Relaxed structures from a DFT study of an adlayer of cod on Si-terminated IrSi(011) (axes b < a < c)

They can include metastable forms and reference structures, such as a clean host or a free molecule. Learned potentials proposed many of the starting structures, and made any amorphous part.

A slab (C48H72Ir48Si48), relaxed in rev-vdW-DF2 with the first 48 atoms held:
216
Lattice="13.176 0 0 -5.5698 11.9409 0 0 0 27.5" pbc="T T F"
Si 6.923 2.416 6
Si -0.296 2.818 6
Si 2.237 5.401 6
Si 8.194 5.803 6
Si -2.449 8.386 6
Si 3.507 8.788 6
Si 6.04 11.371 6
Si -1.179 11.774 6
Ir 0.398 0.6 6.788
Ir 4.62 2.107 6.788
Ir 8.888 3.585 6.788
Ir -0.066 5.092 6.788
Ir 4.201 6.571 6.788
Ir 8.423 8.078 6.788
Ir -0.485 9.556 6.788
Ir 3.737 11.063 6.788
Ir 6.696 0.194 7.05
Ir 10.963 1.672 7.05
Ir 2.009 3.179 7.05
Ir 6.277 4.657 7.05
Ir -2.677 6.164 7.05
Ir 1.59 7.643 7.05
Ir 5.812 9.15 7.05
Ir -3.096 10.628 7.05
Si 2.703 0.961 7.837
Si 8.66 1.364 7.837
Si 11.193 3.947 7.837
Si 3.973 4.349 7.837
Si 6.506 6.932 7.837
Si -0.713 7.334 7.837
Si 1.82 9.917 7.837
Si 7.777 10.319 7.837
Si 12.434 0.724 8.916
Si 5.215 1.126 8.916
Si 7.747 3.709 8.916
Si 0.528 4.111 8.916
Si 3.061 6.694 8.916
Si 9.018 7.096 8.916
Si -1.625 9.68 8.916
Si 4.331 10.082 8.916
Ir 10.131 0.415 9.704
Ir 1.222 1.894 9.704
Ir 5.444 3.401 9.704
Ir 9.712 4.879 9.704
Ir 0.758 6.386 9.704
Ir 5.025 7.864 9.704
Ir -3.929 9.371 9.704
Ir 0.339 10.849 9.704
Ir -1.348 3.001 9.946
Ir 2.792 4.431 9.892
Ir 7.131 5.963 9.857
Ir 2.455 8.97 9.942
Ir 6.596 10.401 9.893
Ir -2.242 11.933 9.857
Ir 7.542 1.549 9.963
Ir -1.833 7.517 9.965
Si 4.824 5.624 10.569
Si -4.548 11.595 10.569
Si 9.524 2.67 10.713
Si -1.196 5.277 10.704
Si 0.151 8.64 10.706
Si 2.609 11.249 10.693
Si 3.49 2.228 10.792
Si 7.294 8.197 10.796
Si 0.091 1.899 11.898
Si 5.994 2.359 11.937
Si 8.571 5.016 11.914
Si 1.274 5.287 11.862
Si 3.9 7.868 11.898
Si -3.381 8.326 11.939
Si -0.805 10.99 11.906
Si 5.076 11.256 11.86
Ir 6.22 4.723 12.279
Ir -3.157 10.692 12.281
Ir 10.874 1.694 12.42
Ir 1.503 7.671 12.412
Ir 6.836 0.14 12.479
Ir 3.514 5.622 12.48
Ir -2.536 6.109 12.493
Ir 7.316 11.589 12.478
Ir 2.103 3.037 12.6
Ir 5.908 9.008 12.603
Ir -0.561 4.021 12.728
Ir 3.237 9.99 12.711
Ir 4.134 1.226 12.84
Ir 8.208 2.725 12.779
Ir 7.938 7.198 12.847
Ir -1.165 8.703 12.767
Si 9.026 0.541 13.51
Si 10.332 3.88 13.531
Si -0.343 6.522 13.5
Si 0.951 9.864 13.525
Si 1.694 0.633 13.617
Si 4.393 3.644 13.593
Si 5.493 6.592 13.626
Si 8.203 9.618 13.609
H 1.326 4.101 14.619
H 5.124 10.072 14.597
C 0.24 4.306 14.734
C 4.032 10.246 14.711
H 7.548 4.382 14.793
H -1.847 10.368 14.763
C 8.2 3.502 14.882
C -1.191 9.492 14.864
C 0.079 5.754 15.172
C 3.847 11.683 15.183
H 5.519 0.146 15.288
H 6.689 2.02 15.35
C 9.599 3.935 15.287
H 9.415 6.082 15.342
H -2.72 8.034 15.32
H 3.779 8.207 15.312
C 0.202 9.946 15.275
H -0.046 0.325 15.402
H -0.112 2.302 15.427
C 4.826 4.329 15.384
C 4.866 5.887 15.408
C -4.578 10.346 15.402
C -4.574 11.907 15.386
H 5.851 3.97 15.523
H 3.832 6.249 15.513
H 1.731 7.131 15.509
H 10.999 1.176 15.62
H -3.541 10.038 15.574
C -0.329 3.33 15.744
H -0.855 5.787 15.747
H 2.404 9.219 15.707
C 3.495 9.204 15.674
H 2.9 11.701 15.738
H 8.324 1.592 15.827
C 7.618 2.423 15.786
H -1.416 3.412 15.791
H -1.092 7.566 15.765
C -1.779 8.411 15.757
H 10.035 3.12 15.887
H 0.646 9.156 15.902
H 6.691 9.438 15.904
H 2.854 3.733 16.032
C 9.71 5.264 16.028
C 1.236 6.291 16.026
C 0.258 11.291 15.995
H 5.804 11.459 16.01
C 10.566 0.261 16.062
H 4.066 2.479 16.106
H 2.007 5.511 16.097
H 1.742 1.778 16.213
H 6.807 6.476 16.152
C 3.896 3.548 16.339
H -2.416 5.442 16.298
H 1.295 11.511 16.288
H 2.854 0.465 16.375
H 5.557 7.654 16.369
H 8.096 8.515 16.377
C 7.688 9.544 16.366
C 1.79 0.711 16.474
C 5.753 6.577 16.456
H -1.671 11.253 16.912
H 7.809 5.331 16.985
H 1.299 3.736 17.144
C 4.019 9.408 17.12
H 5.08 9.678 17.088
C 0.217 3.559 17.184
H 6.619 3.684 17.21
C -2.097 8.764 17.242
H -2.842 9.568 17.243
C -0.634 11.375 17.243
C 7.29 2.819 17.258
C 8.855 5.369 17.301
C 0.836 6.746 17.433
H 0.405 7.754 17.37
C 10.214 0.555 17.538
H 9.92 1.61 17.618
H -2.62 7.876 17.637
H 3.959 8.43 17.618
H 5.019 0.446 17.677
H 6.687 1.986 17.657
H 0.078 2.612 17.715
H 9.014 6.361 17.757
C 7.443 9.994 17.825
H 6.874 10.936 17.804
C 3.974 3.679 17.879
C 1.353 0.599 17.956
H 0.255 0.707 17.989
C -0.45 4.6 18.036
C 5.641 6.184 17.953
H 1.749 6.891 18.036
C 3.263 10.384 17.967
H 11.135 0.49 18.149
H 6.143 5.22 18.12
H 4.997 3.465 18.218
C -0.149 5.898 18.183
C -1.033 9.15 18.24
C 3.556 11.674 18.176
H 3.351 2.867 18.29
C 8.373 3.134 18.256
C 9.056 4.286 18.306
H 6.779 9.243 18.286
C -0.397 10.329 18.277
H 1.763 1.474 18.486
C 3.51 4.979 18.464
C 4.253 6.092 18.509
H 6.227 6.924 18.526
H 2.385 9.974 18.477
H -1.263 4.214 18.659
C -4.52 10.171 18.679
C -3.824 11.312 18.718
H 8.475 0.279 18.869
H 2.503 4.997 18.893
H -0.736 6.438 18.935
H 8.547 2.397 19.044
H 3.835 6.981 18.992
H 9.782 4.443 19.11
H -0.838 8.443 19.05
H 0.311 10.534 19.086
H -4.176 9.31 19.26
H -2.917 11.364 19.327

A slab (C48H72Ir48Si48), relaxed in rev-vdW-DF2 with the first 48 atoms held:
216
Lattice="13.176 0 0 -5.5698 11.9409 0 0 0 27.5" pbc="T T F"
Si 6.923 2.416 6
Si -0.296 2.818 6
Si 2.237 5.401 6
Si 8.194 5.803 6
Si -2.449 8.386 6
Si 3.507 8.788 6
Si 6.04 11.371 6
Si -1.179 11.774 6
Ir 0.398 0.6 6.788
Ir 4.62 2.107 6.788
Ir 8.888 3.585 6.788
Ir -0.066 5.092 6.788
Ir 4.201 6.571 6.788
Ir 8.423 8.078 6.788
Ir -0.485 9.556 6.788
Ir 3.737 11.063 6.788
Ir 6.696 0.194 7.05
Ir 10.963 1.672 7.05
Ir 2.009 3.179 7.05
Ir 6.277 4.657 7.05
Ir -2.677 6.164 7.05
Ir 1.59 7.643 7.05
Ir 5.812 9.15 7.05
Ir -3.096 10.628 7.05
Si 2.703 0.961 7.837
Si 8.66 1.364 7.837
Si 11.193 3.947 7.837
Si 3.973 4.349 7.837
Si 6.506 6.932 7.837
Si -0.713 7.334 7.837
Si 1.82 9.917 7.837
Si 7.777 10.319 7.837
Si 12.434 0.724 8.916
Si 5.215 1.126 8.916
Si 7.747 3.709 8.916
Si 0.528 4.111 8.916
Si 3.061 6.694 8.916
Si 9.018 7.096 8.916
Si -1.625 9.68 8.916
Si 4.331 10.082 8.916
Ir 10.131 0.415 9.704
Ir 1.222 1.894 9.704
Ir 5.444 3.401 9.704
Ir 9.712 4.879 9.704
Ir 0.758 6.386 9.704
Ir 5.025 7.864 9.704
Ir -3.929 9.371 9.704
Ir 0.339 10.849 9.704
Ir -1.349 2.997 9.947
Ir 2.795 4.433 9.893
Ir 7.128 5.962 9.862
Ir 2.455 8.971 9.95
Ir 6.597 10.404 9.891
Ir -2.244 11.934 9.859
Ir 7.541 1.549 9.962
Ir -1.831 7.519 9.96
Si 4.821 5.625 10.579
Si -4.553 11.596 10.575
Si 9.528 2.666 10.713
Si -1.189 5.278 10.684
Si 0.158 8.639 10.708
Si 2.611 11.253 10.694
Si 3.491 2.227 10.799
Si 7.295 8.2 10.79
Si 0.093 1.9 11.901
Si 5.977 2.365 11.944
Si 8.549 5.021 11.903
Si 1.281 5.297 11.856
Si 3.89 7.881 11.9
Si -3.39 8.329 11.932
Si -0.818 10.999 11.901
Si 5.08 11.265 11.864
Ir 6.202 4.723 12.296
Ir -3.163 10.692 12.283
Ir 10.869 1.7 12.438
Ir 1.495 7.677 12.439
Ir 6.825 0.145 12.472
Ir 3.511 5.635 12.494
Ir -2.546 6.105 12.455
Ir 7.318 11.597 12.494
Ir 2.109 3.046 12.596
Ir 5.909 9.015 12.587
Ir -0.55 4.033 12.702
Ir -1.172 8.7 12.743
Ir 3.242 10.01 12.714
Ir 8.197 2.727 12.757
Ir 7.934 7.203 12.845
Ir 4.128 1.234 12.86
Si 9.016 0.535 13.519
Si 10.312 3.901 13.508
Si -0.357 6.496 13.493
Si 0.929 9.887 13.523
Si 1.693 0.627 13.625
Si 5.492 6.62 13.617
Si 8.2 9.621 13.626
Si 4.378 3.672 13.65
H 5.137 10.155 14.644
H 1.36 4.146 14.654
C 0.26 4.272 14.726
H -1.886 10.327 14.747
C 4.037 10.259 14.733
C 8.165 3.501 14.846
H 7.507 4.378 14.76
C -1.22 9.457 14.831
H 0.054 2.184 15.08
H 3.913 8.175 15.117
C -0.05 5.683 15.189
H -2.816 8.058 15.206
C 3.733 11.663 15.222
H 6.598 2.069 15.252
C 9.558 3.959 15.259
C 0.156 9.94 15.268
H 5.273 0.108 15.417
H -1.409 3.064 15.389
C 4.91 5.968 15.42
H 9.252 6.093 15.364
C -4.554 10.339 15.422
C -4.48 11.894 15.424
H 0.064 0.342 15.541
C -0.326 3.115 15.519
C 4.792 4.418 15.452
H -1.225 7.44 15.529
H 2.418 8.999 15.456
C 3.504 9.095 15.549
H 5.789 4 15.634
H -1.051 5.638 15.636
H 3.891 6.361 15.57
C -1.838 8.328 15.641
H -3.542 9.971 15.624
H 8.204 1.534 15.683
C 7.549 2.402 15.702
H 2.728 11.631 15.663
H 1.932 6.328 15.752
H 11.315 0.107 15.871
H 10.014 3.172 15.88
H 0.635 9.164 15.884
C 9.612 5.276 16.02
H 6.901 6.51 16.046
H 6.629 9.708 15.988
H 10.229 1.455 16.095
C 0.135 11.248 16.052
H 3.058 0.374 16.191
C 10.293 0.363 16.197
H 1.97 1.718 16.196
H 3.757 2.736 16.244
H 2.791 4.203 16.226
C 0.906 6.372 16.155
H 0.651 7.44 16.19
H -2.527 5.512 16.283
H 5.702 7.731 16.31
H 1.159 11.561 16.295
C 2.022 0.646 16.438
C 5.867 6.65 16.41
H 7.911 8.592 16.438
C 7.649 9.666 16.409
C 3.796 3.818 16.466
C -0.061 3.091 17.042
H 7.73 5.181 16.961
C 3.834 9.147 17.059
H -1.732 11.032 17.08
C 7.263 2.705 17.2
H 1.018 3.186 17.238
H 6.579 3.56 17.234
C -2.062 8.522 17.165
H 4.896 9.399 17.203
C 8.763 5.274 17.299
H -2.802 9.321 17.298
H -0.365 2.086 17.372
H 3.688 8.125 17.438
C -0.681 11.158 17.358
H -2.558 7.596 17.502
H 6.685 1.841 17.569
C 0.903 5.843 17.61
C 10.136 0.021 17.716
H 1.622 5.019 17.667
C -0.83 4.088 17.842
H 8.853 6.255 17.795
C 2.959 10.074 17.832
C 7.55 10.208 17.847
H 7.201 11.25 17.783
H 4.963 0.181 17.893
C 5.855 6.287 17.915
C 1.804 0.563 17.977
C 4.007 3.91 18.007
H 6.282 5.283 18.047
H 5.352 11.255 17.997
C -0.41 5.33 18.112
C -0.923 8.81 18.107
H 1.991 9.667 18.124
C 3.262 11.345 18.127
H 0.777 0.895 18.192
C 8.379 2.984 18.17
H 11.371 3.758 18.201
H 10.332 0.936 18.296
H 5.016 3.547 18.254
C 9.011 4.163 18.264
H 1.294 6.638 18.264
C -0.349 10.013 18.256
H 2.458 1.333 18.418
H 3.322 3.166 18.445
H 6.561 6.976 18.411
H 6.76 9.633 18.363
H 8.099 0.014 18.667
C 3.762 5.216 18.717
H -1.057 5.99 18.698
C 4.559 6.288 18.66
C -4.384 10.183 18.672
C -3.536 11.217 18.716
H -0.622 8.011 18.791
H 8.607 2.207 18.905
H 9.72 4.325 19.081
H 0.376 10.165 19.06
H 4.299 7.171 19.252
H -4.166 9.279 19.25
H -2.639 11.138 19.335
H 2.882 5.263 19.361

A slab (C48H72Ir48Si48), relaxed in rev-vdW-DF2 with the first 48 atoms held:
216
Lattice="13.176 0 0 -5.5698 11.9409 0 0 0 27.5" pbc="T T F"
Si 6.923 2.416 6
Si -0.296 2.818 6
Si 2.237 5.401 6
Si 8.194 5.803 6
Si -2.449 8.386 6
Si 3.507 8.788 6
Si 6.04 11.371 6
Si -1.179 11.774 6
Ir 0.398 0.6 6.788
Ir 4.62 2.107 6.788
Ir 8.888 3.585 6.788
Ir -0.066 5.092 6.788
Ir 4.201 6.571 6.788
Ir 8.423 8.078 6.788
Ir -0.485 9.556 6.788
Ir 3.737 11.063 6.788
Ir 6.696 0.194 7.05
Ir 10.963 1.672 7.05
Ir 2.009 3.179 7.05
Ir 6.277 4.657 7.05
Ir -2.677 6.164 7.05
Ir 1.59 7.643 7.05
Ir 5.812 9.15 7.05
Ir -3.096 10.628 7.05
Si 2.703 0.961 7.837
Si 8.66 1.364 7.837
Si 11.193 3.947 7.837
Si 3.973 4.349 7.837
Si 6.506 6.932 7.837
Si -0.713 7.334 7.837
Si 1.82 9.917 7.837
Si 7.777 10.319 7.837
Si 12.434 0.724 8.916
Si 5.215 1.126 8.916
Si 7.747 3.709 8.916
Si 0.528 4.111 8.916
Si 3.061 6.694 8.916
Si 9.018 7.096 8.916
Si -1.625 9.68 8.916
Si 4.331 10.082 8.916
Ir 10.131 0.415 9.704
Ir 1.222 1.894 9.704
Ir 5.444 3.401 9.704
Ir 9.712 4.879 9.704
Ir 0.758 6.386 9.704
Ir 5.025 7.864 9.704
Ir -3.929 9.371 9.704
Ir 0.339 10.849 9.704
Ir 7.539 1.521 9.934
Ir 7.105 5.928 9.875
Ir -1.833 7.495 9.934
Ir -2.266 11.899 9.875
Ir -1.351 2.994 9.965
Ir 2.847 4.526 9.957
Ir 2.451 8.964 9.964
Ir 6.647 10.493 9.96
Si 3.491 2.262 10.623
Si 7.292 8.23 10.631
Si 9.536 2.643 10.69
Si -1.161 5.259 10.702
Si 4.803 5.645 10.705
Si 0.164 8.613 10.694
Si 2.636 11.23 10.706
Si -4.568 11.613 10.694
Si 5.999 2.292 11.8
Si 8.517 4.909 11.836
Si -3.374 8.261 11.802
Si -0.851 10.872 11.842
Si -0.024 1.893 11.934
Si 1.291 5.317 11.94
Si 3.782 7.859 11.946
Si 5.091 11.286 11.929
Ir 6.766 0.086 12.417
Ir 2.044 3.05 12.397
Ir 6.138 4.672 12.379
Ir -2.604 6.06 12.4
Ir 5.845 9.015 12.41
Ir -3.235 10.638 12.372
Ir 10.799 1.693 12.484
Ir 1.432 7.67 12.489
Ir 4.092 1.114 12.594
Ir 7.891 7.087 12.607
Ir 8.131 2.683 12.692
Ir -1.238 8.653 12.704
Ir -0.629 4.037 12.781
Ir 3.189 10.026 12.774
Ir 7.316 11.589 12.84
Ir 3.521 5.612 12.874
Si 4.283 3.382 13.307
Si 8.086 9.358 13.311
Si 1.856 0.853 13.446
Si 8.924 0.537 13.531
Si 10.217 3.905 13.522
Si -0.442 6.491 13.513
Si 5.656 6.825 13.495
Si 0.842 9.871 13.549
H 7.259 4.41 14.539
H -2.116 10.392 14.55
C 7.909 3.532 14.702
C -1.469 9.514 14.716
H 4.874 10.231 14.844
H 0.986 4.175 14.892
C -0.096 4.35 14.924
C 3.788 10.373 14.881
H -3.072 8.108 14.994
C 0.083 0.083 15.061
H 6.18 2.323 15.053
C 3.918 5.962 15.119
H 8.682 6.142 15.099
H 5.083 0.196 15.152
H 12.54 0.897 15.189
C 9.26 4.061 15.177
C -0.121 10.009 15.226
C 1.533 0.531 15.264
H 11.534 2.865 15.343
C -0.347 5.805 15.267
C 5.359 6.444 15.324
H 3.164 6.737 15.278
C 3.444 11.791 15.291
H 3.584 8.329 15.384
H 2.071 9.175 15.428
H -3.459 11.549 15.445
H 5.961 5.527 15.455
H 7.657 1.572 15.588
C 7.146 2.53 15.553
H 2.628 4.309 15.62
H -1.389 5.882 15.602
C -2.212 8.499 15.566
H 6.351 10.414 15.597
H 2.389 11.768 15.596
C 3.127 9.272 15.687
H 8.053 9.995 15.725
C -0.785 3.326 15.849
H 4.343 3.944 15.799
C 9.173 5.446 15.81
H -1.56 7.65 15.766
H 1.728 2.598 15.89
H 9.699 3.36 15.898
H 0.271 9.271 15.943
C 7.325 10.81 15.908
C -0.165 11.38 15.895
H -0.097 2.497 16.003
C 3.582 4.735 15.954
H 10.177 5.863 15.958
H 0.768 7.512 15.962
H 10.894 0.563 16.085
H 5.49 8.473 16.104
H 3.099 1.589 16.245
H 1.551 5.981 16.244
H 0.845 11.664 16.211
C 1.995 1.599 16.259
H 9.543 1.65 16.295
C 0.579 6.476 16.283
H 6.931 7.511 16.26
C 9.829 0.592 16.35
C 5.833 7.464 16.371
H -3.329 9.933 16.724
H -2.13 11.526 16.747
H 6.224 3.885 16.941
H 7.332 5.489 16.91
C -2.762 9.012 16.917
C 6.818 2.965 16.999
H -1.931 4.693 17.095
C 8.402 5.481 17.147
C -1.1 11.487 17.118
C -1.302 3.803 17.233
C 3.185 9.373 17.23
H -3.502 8.269 17.261
H 6.143 2.192 17.408
C 7.236 11.069 17.445
C 3.461 5.035 17.486
H 4.229 9.517 17.546
H 12.286 0.089 17.586
H 4.661 0.518 17.605
H 11.193 3.011 17.589
H 3.045 6.05 17.599
H 2.861 8.386 17.599
C 1.487 1.483 17.713
H 0.405 1.683 17.698
H 8.616 6.436 17.658
C 0.075 6.512 17.742
H -1.002 6.756 17.724
C 9.659 0.162 17.837
H 6.57 10.289 17.849
H 2.697 4.351 17.884
C 5.48 7.246 17.871
C 2.313 10.394 17.878
C 7.946 3.186 17.968
H 4.436 7.542 18.011
C -1.788 9.276 18.03
C 8.646 4.326 18.065
H 1.295 10.077 18.107
C -1.05 10.389 18.135
H 4.79 11.289 18.059
C 2.715 11.631 18.191
H 1.945 2.301 18.293
C -0.31 4.085 18.323
C 4.701 4.916 18.317
H 0.559 7.357 18.26
C -4.687 11.071 18.269
C 1.701 0.18 18.412
H 6.08 7.97 18.45
H 9.966 1.009 18.473
C 5.611 5.886 18.485
C 0.283 5.263 18.55
H 7.581 0.376 18.672
H 8.178 2.379 18.667
H 4.862 3.958 18.821
H 9.433 4.411 18.821
H -1.723 8.529 18.827
H -4.453 10.151 18.813
H -0.092 3.269 19.015
H -0.422 10.523 19.021
H 2.571 0.081 19.066
H 6.474 5.683 19.123
H 0.966 5.339 19.402

A slab (C56H84Ir48Si48), relaxed in rev-vdW-DF2 with the first 48 atoms held:
236
Lattice="13.176 0 0 -5.5698 11.9409 0 0 0 27.5" pbc="T T F"
Si 6.923 2.416 6
Si -0.296 2.818 6
Si 2.237 5.401 6
Si 8.194 5.803 6
Si -2.449 8.386 6
Si 3.507 8.788 6
Si 6.04 11.371 6
Si -1.179 11.774 6
Ir 0.398 0.6 6.788
Ir 4.62 2.107 6.788
Ir 8.888 3.585 6.788
Ir -0.066 5.092 6.788
Ir 4.201 6.571 6.788
Ir 8.423 8.078 6.788
Ir -0.485 9.556 6.788
Ir 3.737 11.063 6.788
Ir 6.696 0.194 7.05
Ir 10.963 1.672 7.05
Ir 2.009 3.179 7.05
Ir 6.277 4.657 7.05
Ir -2.677 6.164 7.05
Ir 1.59 7.643 7.05
Ir 5.812 9.15 7.05
Ir -3.096 10.628 7.05
Si 2.703 0.961 7.837
Si 8.66 1.364 7.837
Si 11.193 3.947 7.837
Si 3.973 4.349 7.837
Si 6.506 6.932 7.837
Si -0.713 7.334 7.837
Si 1.82 9.917 7.837
Si 7.777 10.319 7.837
Si 12.434 0.724 8.916
Si 5.215 1.126 8.916
Si 7.747 3.709 8.916
Si 0.528 4.111 8.916
Si 3.061 6.694 8.916
Si 9.018 7.096 8.916
Si -1.625 9.68 8.916
Si 4.331 10.082 8.916
Ir 10.131 0.415 9.704
Ir 1.222 1.894 9.704
Ir 5.444 3.401 9.704
Ir 9.712 4.879 9.704
Ir 0.758 6.386 9.704
Ir 5.025 7.864 9.704
Ir -3.929 9.371 9.704
Ir 0.339 10.849 9.704
Ir 7.535 1.516 9.906
Ir 7.136 5.974 9.933
Ir -2.275 11.896 9.877
Ir -1.345 3.017 9.971
Ir 2.841 4.528 9.959
Ir -1.847 7.491 9.963
Ir 2.447 8.957 9.958
Ir 6.646 10.483 9.957
Si 3.477 2.265 10.613
Si 9.538 2.65 10.661
Si 4.831 5.649 10.669
Si 7.308 8.245 10.699
Si 0.148 8.602 10.703
Si 2.657 11.222 10.653
Si -4.576 11.614 10.707
Si -1.189 5.263 10.777
Si 6.013 2.284 11.765
Si -0.897 10.867 11.812
Si -0.013 1.963 11.897
Si 8.528 4.862 11.88
Si 1.266 5.331 11.932
Si 3.788 7.846 11.921
Si -3.446 8.248 11.884
Si 5.092 11.252 11.906
Ir 6.751 0.064 12.301
Ir 10.825 1.644 12.414
Ir 2.049 3.045 12.424
Ir 6.145 4.643 12.359
Ir 5.854 9.003 12.418
Ir -3.276 10.622 12.398
Ir -2.625 6.012 12.514
Ir 1.413 7.691 12.491
Ir 4.101 1.112 12.557
Ir 8.153 2.595 12.63
Ir 3.488 5.59 12.736
Ir 7.881 7.003 12.748
Ir -1.274 8.677 12.725
Ir 3.197 10.022 12.722
Ir 7.295 11.671 12.803
Ir -0.568 4.093 12.914
Si 4.315 3.381 13.232
Si 1.911 0.816 13.446
Si 8.874 0.468 13.546
Si 5.592 6.796 13.539
Si 0.858 9.899 13.471
Si 10.318 3.745 13.582
Si -0.5 6.604 13.562
Si 7.953 9.49 13.585
H -1.983 10.489 14.46
H -0.133 1.741 14.626
H 7.76 4.281 14.564
H 6.076 2.547 14.734
C 8.07 3.248 14.685
H 9.601 7.592 14.707
C 0.041 0.68 14.848
H 1.188 4.951 14.767
C -1.347 9.64 14.756
H 6.025 0.399 14.92
C 3.669 5.766 14.94
C 8.535 7.409 14.864
C 3.726 10.317 14.876
H 4.823 10.341 14.909
C 0.139 4.778 15.015
H 9.791 2.094 15.11
H 2.506 3.952 15.129
H 2.229 8.763 15.121
C 0.005 10.243 15.138
H 4.391 0.065 15.222
C 9.482 3.143 15.225
H 9.166 5.475 15.223
H 2.91 6.519 15.169
H 3.867 8.246 15.21
H 6.714 8.431 15.208
C 1.498 0.488 15.254
H 5.667 5.29 15.312
C 5.07 6.22 15.31
C 7.787 8.646 15.324
H 2.039 11.484 15.34
C 3.125 11.64 15.326
H 11.21 0.642 15.36
C 6.96 2.532 15.395
H 7.431 5.668 15.365
C -0.432 6.134 15.369
H -3.882 11.353 15.394
H 7.189 1.483 15.529
H 4.211 3.745 15.461
C 3.205 9.052 15.531
C 3.354 4.44 15.621
C 8.385 6.123 15.636
C -0.174 11.708 15.557
H -1.48 6.064 15.713
H -3.084 8.823 15.679
C 12.13 0.218 15.78
H -0.758 3.016 15.794
H 6.415 11.074 15.768
H 2.382 2.328 15.919
H 0.532 7.967 15.896
C -2.053 9.025 15.947
H 0.461 9.677 15.96
C 0.002 3.735 16.116
H 3.318 0.928 16.183
H 0.915 3.143 16.156
H 1.476 6.556 16.244
C 2.294 1.301 16.281
C 0.458 6.959 16.312
H -1.627 8.081 16.286
H 11.028 3.179 16.528
H 5.082 8.026 16.493
C 9.07 0.43 16.625
H 10.108 0.726 16.588
H 8.519 1.37 16.62
C 10.026 3.587 16.583
H 6.55 4.275 16.584
H 10.178 4.667 16.573
C 5.385 6.983 16.596
H 6.465 7.046 16.611
H -4.52 10.149 16.633
C 6.499 3.184 16.704
C 7.932 9.337 16.705
H -2.293 11.037 16.681
H 5.425 2.981 16.762
H 6.968 9.843 16.843
C 5.603 0.178 17.037
H 6.598 0.617 17.149
C 3.053 4.547 17.135
C 3.001 9.064 17.067
C -2.13 10.047 17.113
C 12.337 0.732 17.236
H 4.924 1.026 17.245
H -0.415 1.734 17.169
C 8.423 6.009 17.181
H 2.199 3.903 17.342
H 2.692 5.566 17.322
H 2.697 8.041 17.335
H 2.117 9.69 17.27
H 8.375 4.94 17.388
H -1.226 4.959 17.395
C -0.434 4.215 17.542
H 7.496 6.386 17.615
H 11.35 0.842 17.705
H -3.042 9.831 17.669
C 1.983 1.355 17.805
C 0.097 7.11 17.813
H -1 7.135 17.924
H 1.381 2.255 18.008
C 9.621 3.163 18.023
H -0.918 3.351 18.021
C 4.928 6.555 18.023
C 9.526 6.628 17.957
C 4.118 9.502 17.967
C 3.247 11.785 18.024
C 7.037 2.84 18.062
C 4.122 4.234 18.122
H 0.441 8.102 18.132
C 8.138 8.667 18.103
C -1.052 10.141 18.135
C -0.132 11.107 18.131
H 2.237 11.369 18.08
H -2.767 6.042 18.226
H 3.885 6.875 18.167
C 7.595 11.881 18.189
H 2.94 1.518 18.324
H 10.177 2.238 18.266
H 7.253 8.056 18.334
H 4.845 8.78 18.314
C 9.372 7.871 18.416
C 4.215 10.744 18.436
C 1.271 0.207 18.45
H 4.165 3.221 18.532
C 5.014 5.148 18.506
C 8.26 2.929 18.591
C 0.495 4.772 18.578
H 8.832 0.678 18.737
H 10.103 3.907 18.685
C 0.681 6.084 18.742
H 5.523 7.165 18.722
H 7.09 11.074 18.721
H 6.258 2.556 18.778
H 8.096 9.502 18.815
H -1.088 9.443 18.976
H 0.548 11.19 18.986
H -3.049 8.309 19.073
H 5.013 11.002 19.138
H 5.803 4.89 19.216
H -3.752 11.548 19.184
H 0.971 4.071 19.272
H 1.313 6.44 19.562
H 8.321 2.706 19.665
